Relaxed point defects in ZnSnO3 (R3c)

Each is one defect in a periodic cell, named by the atoms that it adds and removes. Nearby atoms may have rearranged, and its site needn't be the most stable one. Unless it was free, the lattice is the bulk crystal's, which may come from another functional.

One O vacancy (O47Sn16Zn16, charge +2), loosely relaxed in r2SCAN+rVV10:
79
Lattice="-5.2596 -9.1098 0 -10.5191 0 0 -5.2596 -3.0366 -9.3084" pbc="T T T"
Sn -15.785 -12.13 -9.285
Sn -13.154 -7.626 -9.265
Sn -7.889 -7.588 -9.283
O -9.03 -9.099 -8.352
O -16.547 -10.513 -8.303
O -14.211 -9.064 -8.294
O -11.345 -7.815 -8.3
O -16.64 -7.742 -8.306
O -13.896 -5.968 -8.33
O -8.651 -5.96 -8.322
O -11.583 -4.497 -8.345
O -6.268 -4.485 -8.315
O -14.044 -3.192 -8.3
O -8.725 -3.189 -8.32
Zn -18.431 -10.632 -7.698
Zn -10.534 -6.038 -7.686
Zn -15.768 -6.076 -7.641
Zn -13.36 -10.633 -7.504
Sn -13.151 -4.565 -6.95
Sn -7.893 -4.559 -6.958
Sn -15.832 -9.084 -6.945
Sn -10.454 -8.962 -6.834
O -12.304 -9.316 -6.092
O -7.13 -2.864 -6.077
O -9.533 -10.565 -6.044
O -14.771 -10.535 -5.952
O -17.615 -9.252 -5.991
O -15.031 -7.478 -5.976
O -12.086 -6.041 -6.014
O -6.834 -5.992 -5.99
O -14.926 -4.717 -5.984
O -9.681 -4.692 -5.995
O -12.42 -2.908 -6.016
O -9.683 -7.388 -5.947
Zn -10.543 -3.025 -5.369
Zn -5.266 -3.044 -5.361
Zn -13.148 -7.594 -5.347
Zn -7.828 -7.549 -5.26
Sn -5.244 -6.057 -4.62
Sn -10.507 -6.041 -4.602
Sn -7.886 -1.529 -4.605
Sn -2.642 -1.517 -4.638
O -13.884 -8.977 -3.693
O -11.558 -7.547 -3.699
O -11.305 -4.442 -3.671
O -6.018 -4.438 -3.665
O -8.926 -3.01 -3.702
O -3.68 -2.977 -3.694
O -11.369 -1.697 -3.672
O -6.098 -1.667 -3.675
O -8.632 -9.007 -3.644
O -6.292 -7.528 -3.647
O -13.998 -6.238 -3.632
O -8.715 -6.229 -3.621
Zn -15.775 -9.124 -3.185
Zn -10.511 -9.091 -2.995
Zn -13.171 -4.542 -3.017
Zn -7.883 -4.544 -3.015
Sn -13.143 -7.593 -2.299
Sn -7.882 -7.6 -2.27
Sn -10.514 -3.083 -2.33
Sn -5.25 -3.023 -2.323
O -4.186 -4.471 -1.361
O -9.649 -1.48 -1.437
O -12.121 -9.061 -1.34
O -6.842 -9.066 -1.279
O -14.952 -7.765 -1.285
O -9.682 -7.757 -1.336
O -12.407 -5.975 -1.309
O -9.46 -4.534 -1.348
O -7.015 -3.281 -1.342
O -12.279 -3.192 -1.323
O -4.522 -1.404 -1.33
O -7.091 -6.081 -1.18
Zn -5.191 -6.017 -0.765
Zn -10.524 -6.076 -0.692
Zn -7.786 -1.588 -0.707
Zn -2.656 -1.535 -0.703
Sn -10.43 -0.19 -0.13

One Zn vacancy (O48Sn16Zn15, charge -2), loosely relaxed in r2SCAN+rVV10:
79
Lattice="-5.2596 -9.1098 0 -10.5191 0 0 -5.2596 -3.0366 -9.3084" pbc="T T T"
Sn -13.138 -7.603 -9.286
Sn -7.888 -7.574 -9.287
Sn -10.538 -3.042 -9.286
Sn -5.261 -3.036 -9.287
O -11.272 -10.497 -8.362
O -8.926 -9.04 -8.354
O -13.89 -5.972 -8.354
O -6.315 -4.512 -8.365
O -13.977 -3.21 -8.362
O -8.749 -3.209 -8.355
O -16.551 -10.517 -8.315
O -14.179 -9.075 -8.315
O -11.36 -7.762 -8.303
O -16.612 -7.744 -8.317
O -8.639 -5.957 -8.302
O -11.564 -4.503 -8.303
Zn -13.137 -10.661 -7.651
Zn -10.521 -6.073 -7.686
Zn -18.445 -10.621 -7.649
Zn -15.762 -6.048 -7.649
Sn -15.78 -9.111 -6.952
Sn -10.508 -9.138 -6.949
Sn -13.183 -4.549 -6.95
Sn -7.87 -4.526 -6.95
O -9.4 -10.538 -6.081
O -14.949 -4.811 -6.081
O -7.213 -2.867 -6.084
O -14.758 -10.55 -5.967
O -17.54 -9.27 -5.968
O -12.291 -9.245 -5.984
O -15.042 -7.503 -5.967
O -9.762 -7.476 -5.995
O -12.118 -6.028 -5.996
O -6.886 -6.019 -5.989
O -9.681 -4.711 -5.996
O -12.382 -2.951 -5.985
Zn -13.172 -7.592 -5.344
Zn -7.88 -7.607 -5.347
Zn -10.51 -3.016 -5.348
Sn -10.521 -6.072 -4.65
Sn -5.266 -5.987 -4.661
Sn -7.816 -1.56 -4.663
Sn -2.703 -1.564 -4.663
O -13.882 -9.023 -3.678
O -8.642 -9.003 -3.669
O -11.551 -7.522 -3.651
O -6.288 -7.512 -3.68
O -13.998 -6.238 -3.671
O -8.751 -6.243 -3.655
O -11.261 -4.459 -3.652
O -8.924 -2.981 -3.67
O -11.392 -1.689 -3.679
O -6.149 -1.605 -3.552
O -6.061 -4.523 -3.549
O -3.575 -2.984 -3.55
Zn -15.781 -9.11 -3.101
Zn -10.51 -9.083 -2.999
Zn -13.133 -4.579 -3
Zn -7.924 -4.559 -2.998
Sn -5.26 -3.037 -2.393
Sn -13.165 -7.599 -2.317
Sn -7.876 -7.598 -2.318
Sn -10.52 -3.021 -2.319
O -6.851 -9.066 -1.356
O -14.947 -7.752 -1.355
O -9.762 -1.398 -1.355
O -12.138 -9.028 -1.305
O -9.676 -7.754 -1.344
O -12.398 -5.962 -1.344
O -7.153 -5.994 -1.304
O -9.486 -4.501 -1.344
O -4.227 -4.482 -1.327
O -12.271 -3.194 -1.305
O -7.027 -3.209 -1.326
O -4.526 -1.417 -1.327
Zn -10.52 -6.073 -0.687
Zn -5.256 -6.058 -0.704
Zn -7.88 -1.533 -0.707
Zn -2.648 -1.519 -0.705

One Zn vacancy (O48Sn16Zn15, charge -1, atomic moments summing to 0.9 μB), loosely relaxed in r2SCAN+rVV10:
79
Lattice="-5.2596 -9.1098 0 -10.5191 0 0 -5.2596 -3.0366 -9.3084" pbc="T T T"
Sn -13.137 -7.605 -9.291
Sn -7.89 -7.575 -9.292
Sn -10.533 -3.042 -9.292
Sn -5.262 -3.037 -9.288
O -11.273 -10.503 -8.352
O -8.925 -9.04 -8.351
O -13.893 -5.966 -8.353
O -6.308 -4.52 -8.353
O -13.968 -3.208 -8.359
O -8.741 -3.205 -8.353
O -16.557 -10.513 -8.32
O -14.175 -9.08 -8.313
O -11.364 -7.759 -8.306
O -16.599 -7.734 -8.324
O -8.638 -5.96 -8.304
O -11.554 -4.505 -8.31
Zn -10.517 -6.077 -7.685
Zn -13.138 -10.656 -7.641
Zn -18.443 -10.619 -7.642
Zn -15.763 -6.052 -7.64
Sn -15.78 -9.111 -6.961
Sn -10.513 -9.131 -6.954
Sn -13.155 -4.546 -6.958
Sn -7.877 -4.542 -6.953
O -9.386 -10.542 -6.093
O -14.96 -4.827 -6.106
O -7.222 -2.861 -6.092
O -14.754 -10.547 -5.966
O -17.547 -9.27 -5.978
O -12.297 -9.251 -5.989
O -15.044 -7.487 -5.975
O -9.766 -7.477 -5.994
O -12.122 -6.026 -5.994
O -6.879 -6.027 -5.986
O -9.683 -4.711 -5.996
O -12.381 -2.947 -5.982
Zn -13.168 -7.592 -5.336
Zn -7.891 -7.606 -5.332
Zn -10.506 -3.018 -5.337
Sn -10.521 -6.072 -4.643
Sn -5.281 -5.998 -4.633
Sn -2.696 -1.567 -4.645
Sn -7.816 -1.548 -4.644
O -13.888 -9.013 -3.68
O -8.642 -9.002 -3.676
O -11.557 -7.521 -3.652
O -6.292 -7.524 -3.677
O -14.004 -6.237 -3.677
O -8.744 -6.243 -3.657
O -8.924 -2.977 -3.672
O -11.387 -1.689 -3.678
O -11.259 -4.457 -3.65
O -6.069 -4.506 -3.567
O -3.581 -3 -3.565
O -6.131 -1.603 -3.568
Zn -15.78 -9.114 -3.091
Zn -10.51 -9.075 -2.996
Zn -13.13 -4.584 -2.996
Zn -7.929 -4.556 -2.994
Sn -5.259 -3.033 -2.391
Sn -13.165 -7.598 -2.313
Sn -7.88 -7.6 -2.312
Sn -10.52 -3.022 -2.312
O -14.948 -7.752 -1.351
O -6.854 -9.067 -1.35
O -12.138 -9.036 -1.308
O -9.683 -7.754 -1.349
O -12.4 -5.959 -1.344
O -7.149 -5.993 -1.307
O -9.483 -4.504 -1.342
O -4.232 -4.482 -1.329
O -12.276 -3.192 -1.307
O -7.036 -3.205 -1.335
O -9.762 -1.399 -1.349
O -4.522 -1.416 -1.329
Zn -10.521 -6.072 -0.699
Zn -5.254 -6.058 -0.703
Zn -7.883 -1.531 -0.703
Zn -2.647 -1.52 -0.705

One Sn vacancy (O48Sn15Zn16, charge -4), loosely relaxed in r2SCAN+rVV10:
79
Lattice="-5.2596 -9.1098 0 -10.5191 0 0 -5.2596 -3.0366 -9.3084" pbc="T T T"
O -16.537 -10.53 -8.345
O -11.277 -10.378 -8.298
O -14.175 -9.059 -8.346
O -8.893 -9.023 -8.281
O -16.625 -7.75 -8.348
O -11.408 -7.685 -8.259
O -13.884 -6.014 -8.278
O -8.682 -6.042 -8.259
O -6.415 -4.578 -8.299
O -11.471 -4.503 -8.263
O -13.871 -3.272 -8.302
O -8.781 -3.196 -8.281
Zn -18.493 -10.677 -7.823
Zn -13.072 -10.681 -7.823
Zn -15.775 -5.982 -7.822
Zn -10.52 -6.075 -7.675
Sn -15.78 -9.112 -6.994
Sn -10.537 -9.113 -6.959
Sn -7.878 -4.572 -6.96
Sn -13.142 -4.536 -6.962
O -14.736 -10.557 -6.022
O -9.468 -10.576 -5.98
O -17.551 -9.286 -6.02
O -15.045 -7.485 -6.022
O -9.774 -7.494 -5.973
O -12.121 -6.006 -5.974
O -14.941 -4.735 -5.978
O -9.661 -4.719 -5.975
O -7.147 -2.911 -5.981
O -12.283 -9.221 -5.902
O -6.908 -6.027 -5.904
O -12.364 -2.968 -5.905
Zn -13.187 -7.575 -5.368
Zn -7.882 -7.632 -5.366
Zn -10.486 -3.011 -5.366
Zn -5.261 -3.038 -5.405
Sn -10.518 -6.075 -4.65
Sn -13.162 -10.612 -4.636
Sn -5.269 -6.094 -4.635
Sn -13.127 -1.516 -4.638
O -8.681 -8.971 -3.75
O -13.944 -6.218 -3.751
O -8.931 -3.036 -3.751
O -13.913 -9.008 -3.67
O -11.511 -7.534 -3.65
O -6.285 -7.546 -3.67
O -8.758 -6.205 -3.654
O -11.287 -4.486 -3.653
O -5.996 -4.44 -3.658
O -3.68 -2.973 -3.658
O -11.363 -1.675 -3.672
O -6.104 -1.702 -3.659
Zn -10.515 -9.143 -3.022
Zn -13.177 -4.541 -3.022
Zn -7.864 -4.538 -3.022
Zn -15.778 -9.111 -2.522
Sn -13.117 -7.585 -2.346
Sn -7.912 -7.567 -2.347
Sn -10.528 -3.069 -2.346
Sn -5.26 -3.037 -2.26
O -12.076 -9.082 -1.376
O -6.931 -8.955 -1.405
O -14.81 -7.739 -1.406
O -9.7 -7.747 -1.356
O -12.379 -5.944 -1.359
O -7.134 -5.919 -1.374
O -9.478 -4.529 -1.358
O -12.345 -3.221 -1.374
O -9.817 -1.525 -1.405
O -4.285 -4.568 -1.326
O -7.075 -3.113 -1.326
O -4.418 -1.427 -1.326
Zn -10.52 -6.075 -0.682
Zn -5.309 -6.373 -0.605
Zn -2.342 -1.413 -0.609
Zn -8.121 -1.327 -0.612
Sn -7.864 -4.532 -0.007
Sn -2.665 -4.548 -0.004
Sn -5.251 -0.036 -0.005

One Sn vacancy (O48Sn15Zn16, charge -3, atomic moments summing to 0.9 μB), loosely relaxed in r2SCAN+rVV10:
79
Lattice="-5.2596 -9.1098 0 -10.5191 0 0 -5.2596 -3.0366 -9.3084" pbc="T T T"
O -16.535 -10.53 -8.342
O -11.306 -10.368 -8.314
O -14.177 -9.052 -8.342
O -8.911 -9.035 -8.295
O -16.63 -7.749 -8.341
O -11.397 -7.707 -8.266
O -13.888 -6 -8.291
O -8.672 -6.032 -8.257
O -6.409 -4.6 -8.305
O -11.476 -4.512 -8.267
O -13.872 -3.268 -8.311
O -8.766 -3.202 -8.286
Zn -18.482 -10.673 -7.82
Zn -13.105 -10.665 -7.794
Zn -15.769 -6.01 -7.789
Zn -10.519 -6.082 -7.661
Sn -15.783 -9.113 -6.988
Sn -13.14 -4.536 -6.957
Sn -10.528 -9.113 -6.945
Sn -7.885 -4.567 -6.945
O -14.731 -10.562 -6.025
O -9.47 -10.586 -5.991
O -17.561 -9.285 -6.023
O -15.042 -7.482 -6.022
O -9.773 -7.486 -5.978
O -12.114 -6.011 -5.982
O -14.944 -4.734 -5.985
O -9.666 -4.722 -5.974
O -7.138 -2.91 -5.988
O -12.282 -9.228 -5.911
O -6.9 -6.027 -5.905
O -12.363 -2.964 -5.906
Zn -13.18 -7.575 -5.371
Zn -7.885 -7.629 -5.368
Zn -10.486 -3.013 -5.368
Zn -5.257 -3.044 -5.378
Sn -13.159 -10.612 -4.633
Sn -15.779 -6.095 -4.63
Sn -10.52 -6.075 -4.64
Sn -13.127 -1.516 -4.636
O -8.68 -8.968 -3.753
O -13.938 -6.221 -3.751
O -13.921 -9.013 -3.668
O -6.268 -7.562 -3.659
O -11.512 -7.54 -3.653
O -8.748 -6.208 -3.656
O -11.29 -4.479 -3.655
O -5.994 -4.444 -3.654
O -8.933 -3.034 -3.748
O -3.677 -2.971 -3.656
O -11.356 -1.656 -3.664
O -6.103 -1.703 -3.66
Zn -10.513 -9.145 -3.019
Zn -13.178 -4.541 -3.022
Zn -7.864 -4.537 -3.022
Zn -15.785 -9.101 -2.569
Sn -13.115 -7.589 -2.347
Sn -7.917 -7.569 -2.339
Sn -10.532 -3.068 -2.349
Sn -5.259 -3.035 -2.257
O -12.08 -9.083 -1.37
O -6.919 -8.961 -1.409
O -14.826 -7.747 -1.421
O -12.383 -5.947 -1.354
O -7.133 -5.924 -1.365
O -9.482 -4.517 -1.354
O -12.337 -3.213 -1.363
O -9.82 -1.49 -1.42
O -9.699 -7.746 -1.35
O -4.283 -4.567 -1.325
O -7.081 -3.11 -1.326
O -4.419 -1.423 -1.325
Zn -10.522 -6.072 -0.683
Zn -5.297 -6.354 -0.625
Zn -2.364 -1.411 -0.623
Zn -8.111 -1.334 -0.62
Sn -7.866 -4.53 -0.005
Sn -2.665 -4.549 -0.003
Sn -5.25 -0.037 0

One interstitial O atom (O49Sn16Zn16, charge -2), loosely relaxed in r2SCAN+rVV10:
81
Lattice="-5.2596 -9.1098 0 -10.5191 0 0 -5.2596 -3.0366 -9.3084" pbc="T T T"
Sn -10.501 -12.131 -9.283
Sn -7.922 -7.552 -9.262
O -16.63 -7.772 -8.363
O -11.528 -4.518 -8.365
O -16.538 -10.521 -8.347
O -11.264 -10.5 -8.332
O -14.19 -9.078 -8.315
O -8.927 -9.072 -8.32
O -13.922 -5.962 -8.327
O -13.971 -3.201 -8.319
O -8.737 -3.226 -8.33
O -6.236 -4.456 -8.249
O -11.607 -7.748 -8.071
Zn -10.459 -6.147 -8.083
O -8.493 -5.932 -8.149
Zn -18.408 -10.627 -7.699
Zn -13.147 -10.642 -7.708
Zn -15.791 -6.085 -7.593
Sn -15.785 -9.114 -6.979
Sn -10.525 -9.097 -6.97
Sn -13.108 -4.557 -6.992
Sn -7.839 -4.53 -6.874
O -15.077 -7.465 -6.054
O -7.149 -2.795 -6.1
O -14.753 -10.552 -5.984
O -9.493 -10.576 -5.998
O -17.567 -9.279 -6.009
O -9.7 -7.517 -5.984
O -12.029 -5.97 -6.047
O -6.762 -6.008 -5.957
O -12.369 -2.913 -6.015
O -12.27 -9.248 -5.903
O -14.849 -4.696 -5.931
O -9.59 -4.662 -5.878
Zn -13.151 -7.551 -5.658
Zn -7.816 -7.561 -5.353
Zn -5.283 -3.024 -5.38
Zn -10.504 -3.023 -5.327
Sn -10.494 -6.104 -4.685
Sn -7.875 -1.522 -4.618
Sn -2.634 -1.521 -4.65
Sn -5.185 -5.977 -4.471
O -13.706 -6.529 -4.035
O -6.292 -4.236 -3.989
O -8.587 -8.999 -3.66
O -6.266 -7.528 -3.655
O -8.718 -6.248 -3.663
O -11.286 -4.478 -3.662
O -3.627 -2.979 -3.665
O -8.995 -2.945 -3.66
O -11.389 -1.679 -3.652
O -13.916 -9.138 -3.552
O -6.098 -1.696 -3.639
O -11.367 -7.551 -3.548
Zn -13.18 -4.704 -3.201
Zn -7.975 -4.527 -3.068
Zn -10.455 -9.194 -3.028
Zn -15.788 -9.117 -3
O -4.557 -5.191 -2.61
Sn -13.108 -7.629 -2.404
Sn -7.876 -7.576 -2.303
Sn -5.253 -3.199 -2.34
Sn -10.587 -3.05 -2.296
O -14.887 -7.79 -1.354
O -12.508 -5.925 -1.381
O -7.105 -3.231 -1.387
O -4.523 -1.394 -1.403
O -12.131 -9.042 -1.311
O -6.854 -9.049 -1.32
O -9.632 -7.722 -1.287
O -7.126 -5.961 -1.322
O -9.54 -4.527 -1.348
O -12.367 -3.173 -1.314
O -9.809 -1.455 -1.294
Zn -5.165 -6.017 -0.882
Zn -7.899 -1.528 -0.769
Zn -10.609 -6.087 -0.734
Zn -2.67 -1.492 -0.65
O -4.571 -4.036 -0.555
Sn -7.927 -4.57 0
Sn -5.25 -0.004 -0.014

One interstitial O atom (O49Sn16Zn16, charge -1, atomic moments summing to 0.9 μB), loosely relaxed in r2SCAN+rVV10:
81
Lattice="-5.2596 -9.1098 0 -10.5191 0 0 -5.2596 -3.0366 -9.3084" pbc="T T T"
Sn -13.178 -7.595 -9.305
Sn -7.893 -7.575 -9.273
Sn -15.768 -3.042 -9.282
O -11.531 -4.522 -8.356
O -16.54 -10.525 -8.337
O -11.265 -10.507 -8.341
O -14.197 -9.073 -8.332
O -8.94 -9.071 -8.347
O -16.621 -7.764 -8.346
O -13.92 -5.962 -8.325
O -6.259 -4.484 -8.28
O -13.978 -3.209 -8.318
O -8.733 -3.217 -8.338
O -8.526 -5.95 -8.202
O -11.551 -7.754 -8.13
Zn -10.465 -6.134 -7.994
Zn -18.414 -10.629 -7.7
Zn -13.149 -10.634 -7.701
Zn -15.785 -6.084 -7.601
Sn -15.782 -9.115 -6.974
Sn -10.53 -9.102 -6.965
Sn -13.117 -4.564 -6.981
Sn -7.861 -4.533 -6.913
O -7.144 -2.839 -6.068
O -14.752 -10.563 -5.994
O -9.485 -10.573 -6.01
O -17.569 -9.274 -6.011
O -12.297 -9.262 -5.951
O -15.073 -7.47 -6.029
O -9.716 -7.508 -6.001
O -12.071 -5.996 -6.018
O -6.802 -5.999 -5.965
O -14.881 -4.699 -5.954
O -12.381 -2.923 -6.004
O -9.63 -4.685 -5.945
Zn -13.162 -7.572 -5.536
Zn -7.837 -7.567 -5.364
Zn -5.277 -3.021 -5.395
Zn -10.509 -3.033 -5.348
Sn -7.891 -10.625 -4.651
Sn -10.496 -6.099 -4.688
Sn -7.886 -1.516 -4.628
Sn -5.225 -6.001 -4.538
O -13.797 -6.423 -3.951
O -6.193 -4.293 -3.884
O -8.601 -8.991 -3.673
O -8.721 -6.246 -3.672
O -11.256 -4.467 -3.676
O -8.969 -2.959 -3.675
O -3.647 -2.976 -3.672
O -11.382 -1.676 -3.657
O -6.098 -1.679 -3.667
O -13.909 -9.066 -3.618
O -11.451 -7.549 -3.618
O -6.262 -7.515 -3.645
Zn -13.12 -4.613 -3.159
Zn -10.477 -9.151 -3.037
Zn -15.776 -9.114 -3.006
Zn -7.955 -4.539 -3.05
Sn -13.119 -7.613 -2.362
O -4.396 -5.218 -2.422
Sn -7.881 -7.581 -2.304
Sn -5.263 -3.115 -2.344
Sn -10.559 -3.044 -2.306
O -12.45 -5.947 -1.356
O -9.519 -4.517 -1.353
O -12.366 -3.201 -1.353
O -7.097 -3.215 -1.387
O -4.518 -1.383 -1.4
O -12.125 -9.053 -1.326
O -6.855 -9.056 -1.329
O -14.897 -7.808 -1.349
O -9.652 -7.736 -1.319
O -7.127 -5.957 -1.33
O -9.795 -1.445 -1.314
Zn -5.21 -6.077 -0.765
Zn -10.56 -6.085 -0.716
Zn -7.898 -1.525 -0.736
Zn -2.66 -1.507 -0.68
O -4.552 -4.047 -0.637
Sn -10.514 -9.111 -0.007

One interstitial Zn atom (O48Sn16Zn17, charge +2), loosely relaxed in r2SCAN+rVV10:
81
Lattice="-5.2596 -9.1098 0 -10.5191 0 0 -5.2596 -3.0366 -9.3084" pbc="T T T"
Sn -13.136 -7.613 -9.086
O -8.702 -6.013 -8.403
O -6.225 -4.571 -8.413
O -8.703 -3.147 -8.413
O -11.246 -10.59 -8.264
O -16.52 -10.527 -8.326
O -14.207 -9.086 -8.263
O -8.919 -9.082 -8.326
O -16.659 -7.761 -8.265
O -11.325 -7.805 -8.264
O -13.875 -5.948 -8.263
O -11.504 -4.484 -8.27
O -13.967 -3.225 -8.329
Zn -18.397 -10.646 -7.698
Zn -13.128 -10.619 -7.678
Zn -15.743 -6.114 -7.683
Zn -10.541 -6.102 -7.687
Sn -7.877 -4.576 -7.265
Sn -15.788 -9.145 -6.933
Sn -10.479 -9.142 -6.934
Sn -13.137 -4.543 -6.934
O -14.725 -10.621 -5.976
O -9.45 -10.587 -5.98
O -17.554 -9.307 -5.978
O -12.295 -9.309 -6.003
O -15.024 -7.486 -6.005
O -9.733 -7.484 -5.974
O -12.077 -6.028 -6.008
O -14.945 -4.728 -5.978
O -12.397 -2.927 -5.982
O -6.926 -5.945 -5.947
O -9.535 -4.705 -5.947
O -7.158 -3.067 -5.948
Zn -7.854 -7.637 -5.397
Zn -10.543 -3.06 -5.39
Zn -5.227 -3.02 -5.393
Zn -13.13 -7.605 -5.344
Zn -7.868 -4.573 -4.71
Sn -13.143 -10.611 -4.622
Sn -15.725 -6.103 -4.623
Sn -10.53 -6.118 -4.622
Sn -13.135 -1.536 -4.614
O -13.907 -8.995 -3.68
O -8.629 -8.996 -3.67
O -11.551 -7.586 -3.683
O -6.312 -7.532 -3.69
O -13.943 -6.251 -3.683
O -11.221 -4.446 -3.692
O -3.668 -3.015 -3.672
O -11.33 -1.712 -3.67
O -6.092 -1.743 -3.692
O -8.73 -6.132 -3.597
O -6.095 -4.537 -3.598
O -8.799 -3.053 -3.596
Zn -10.513 -9.151 -3.039
Zn -15.78 -9.111 -3.039
Zn -13.112 -4.567 -3.039
Zn -7.874 -4.568 -2.42
Sn -13.132 -7.609 -2.301
Sn -7.884 -7.599 -2.305
Sn -10.493 -3.052 -2.302
Sn -5.246 -3.065 -2.303
O -12.11 -9.093 -1.358
O -6.812 -9.068 -1.385
O -14.929 -7.752 -1.355
O -9.677 -7.752 -1.368
O -12.361 -5.98 -1.354
O -4.217 -4.543 -1.368
O -12.299 -3.241 -1.381
O -9.73 -1.418 -1.368
O -4.508 -1.406 -1.382
O -7.162 -6.029 -1.191
O -9.494 -4.461 -1.19
O -6.968 -3.227 -1.191
Zn -2.613 -1.533 -0.984
Zn -10.505 -6.097 -0.665
Zn -5.24 -6.086 -0.669
Zn -7.881 -1.531 -0.664
Sn -10.524 -9.111 -0.012
Sn -13.139 -4.599 -0.009
Sn -10.48 -0.008 -0.008

One interstitial Sn atom (O48Sn17Zn16, charge +4), loosely relaxed in r2SCAN+rVV10:
81
Lattice="-5.2596 -9.1098 0 -10.5191 0 0 -5.2596 -3.0366 -9.3084" pbc="T T T"
Sn -15.756 -12.103 -9.204
Sn -18.382 -7.632 -9.204
Sn -13.197 -7.596 -9.208
O -11.237 -10.635 -8.271
O -16.509 -10.501 -8.269
O -14.211 -9.048 -8.269
O -16.617 -7.785 -8.268
O -11.366 -7.77 -8.31
O -8.638 -5.964 -8.306
O -11.559 -4.498 -8.307
O -6.215 -4.422 -8.273
O -14.109 -3.175 -8.269
O -8.936 -9.107 -8.242
O -13.935 -5.928 -8.243
O -8.681 -3.188 -8.242
Zn -18.353 -10.641 -7.722
Zn -13.167 -10.573 -7.72
Zn -15.813 -6.121 -7.717
Zn -10.524 -6.08 -7.597
Zn -5.265 -3.043 -7.154
Sn -15.779 -9.111 -6.906
Sn -10.526 -9.061 -6.922
Sn -13.1 -4.572 -6.921
Sn -7.93 -4.591 -6.921
O -14.743 -10.607 -5.973
O -17.591 -9.257 -5.972
O -12.305 -9.348 -5.984
O -14.996 -7.466 -5.974
O -9.759 -7.463 -5.973
O -12.1 -6.038 -5.974
O -6.789 -5.987 -5.984
O -9.697 -4.721 -5.973
O -12.459 -2.889 -5.982
O -9.636 -10.663 -5.843
O -14.933 -4.543 -5.844
O -6.985 -3.017 -5.843
Zn -13.109 -7.613 -5.335
Zn -7.889 -7.55 -5.341
Zn -10.555 -3.057 -5.339
Sn -5.258 -3.039 -4.705
Sn -18.348 -10.571 -4.587
Sn -15.757 -6.158 -4.586
Sn -10.518 -6.075 -4.584
Sn -7.967 -1.497 -4.586
O -8.688 -9.003 -3.661
O -13.896 -8.95 -3.677
O -11.549 -7.566 -3.663
O -6.342 -7.564 -3.678
O -13.968 -6.2 -3.662
O -8.711 -6.222 -3.665
O -11.296 -4.439 -3.663
O -8.9 -3.024 -3.661
O -11.319 -1.717 -3.679
O -5.935 -4.495 -3.472
O -3.662 -2.898 -3.469
O -6.176 -1.729 -3.471
Zn -15.779 -9.114 -3.254
Zn -10.518 -9.087 -2.925
Zn -13.128 -4.57 -2.923
Zn -7.908 -4.567 -2.926
Sn -13.113 -7.566 -2.3
Sn -7.93 -7.576 -2.301
Sn -10.512 -3.082 -2.301
Sn -5.257 -3.035 -1.857
O -6.922 -9.115 -1.429
O -14.948 -7.663 -1.429
O -9.682 -1.439 -1.429
O -12.121 -9.026 -1.273
O -9.683 -7.755 -1.3
O -12.394 -5.955 -1.3
O -7.159 -5.985 -1.276
O -9.48 -4.51 -1.3
O -12.273 -3.209 -1.273
O -4.176 -4.553 -1.237
O -7.114 -3.215 -1.239
O -4.483 -1.339 -1.235
Zn -10.52 -6.074 -0.678
Zn -5.293 -6.067 -0.651
Zn -7.868 -1.492 -0.652
Zn -2.614 -1.551 -0.65
Sn -15.777 -9.108 -0.335

One interstitial Sn atom (O48Sn17Zn16, charge +2), loosely relaxed in r2SCAN+rVV10:
81
Lattice="-5.2596 -9.1098 0 -10.5191 0 0 -5.2596 -3.0366 -9.3084" pbc="T T T"
Sn -15.759 -12.1 -9.202
Sn -18.374 -7.634 -9.204
Sn -13.203 -7.602 -9.204
O -11.239 -10.635 -8.278
O -16.516 -10.493 -8.276
O -14.215 -9.064 -8.278
O -8.928 -9.11 -8.25
O -16.603 -7.781 -8.277
O -11.357 -7.763 -8.319
O -8.64 -5.96 -8.316
O -13.941 -5.933 -8.252
O -11.556 -4.506 -8.314
O -6.212 -4.419 -8.271
O -14.102 -3.172 -8.277
O -8.681 -3.181 -8.252
Zn -18.354 -10.644 -7.703
Zn -13.159 -10.576 -7.699
Zn -15.813 -6.114 -7.697
Zn -10.52 -6.078 -7.599
Zn -5.251 -3.037 -7.139
Sn -15.778 -9.111 -6.904
Sn -10.523 -9.056 -6.917
Sn -13.099 -4.579 -6.917
Sn -7.932 -4.587 -6.919
O -14.749 -10.614 -5.982
O -17.593 -9.252 -5.978
O -12.319 -9.341 -5.996
O -14.992 -7.465 -5.981
O -9.747 -7.447 -5.978
O -12.091 -6.056 -5.98
O -6.793 -6.001 -5.999
O -9.711 -4.72 -5.981
O -12.448 -2.88 -5.993
O -9.63 -10.648 -5.844
O -14.924 -4.56 -5.843
O -7.009 -3.015 -5.844
Zn -13.109 -7.617 -5.336
Zn -7.884 -7.548 -5.338
Zn -10.557 -3.057 -5.34
Sn -5.261 -3.039 -4.696
Sn -7.83 -10.57 -4.584
Sn -15.756 -6.157 -4.584
Sn -10.518 -6.075 -4.581
Sn -7.972 -1.499 -4.585
O -8.691 -8.988 -3.664
O -13.903 -8.942 -3.682
O -11.542 -7.575 -3.664
O -6.347 -7.571 -3.684
O -13.952 -6.204 -3.665
O -8.708 -6.212 -3.664
O -11.307 -4.439 -3.668
O -8.913 -3.035 -3.664
O -11.309 -1.712 -3.683
O -5.942 -4.506 -3.458
O -3.652 -2.893 -3.453
O -6.186 -1.717 -3.461
Zn -15.779 -9.111 -3.24
Zn -10.516 -9.099 -2.921
Zn -13.138 -4.566 -2.922
Zn -7.903 -4.56 -2.92
Sn -13.112 -7.567 -2.299
Sn -7.93 -7.574 -2.301
Sn -10.515 -3.084 -2.301
Sn -5.261 -3.036 -1.824
O -6.925 -9.125 -1.445
O -14.957 -7.66 -1.442
O -9.678 -1.438 -1.437
O -12.128 -9.026 -1.266
O -9.69 -7.75 -1.308
O -12.383 -5.952 -1.309
O -7.159 -5.991 -1.268
O -9.485 -4.523 -1.313
O -12.268 -3.204 -1.266
O -4.163 -4.571 -1.238
O -7.137 -3.219 -1.237
O -4.476 -1.32 -1.235
Zn -10.519 -6.075 -0.672
Zn -5.291 -6.069 -0.644
Zn -7.87 -1.493 -0.642
Zn -2.615 -1.548 -0.642
Sn -15.78 -9.109 -0.336
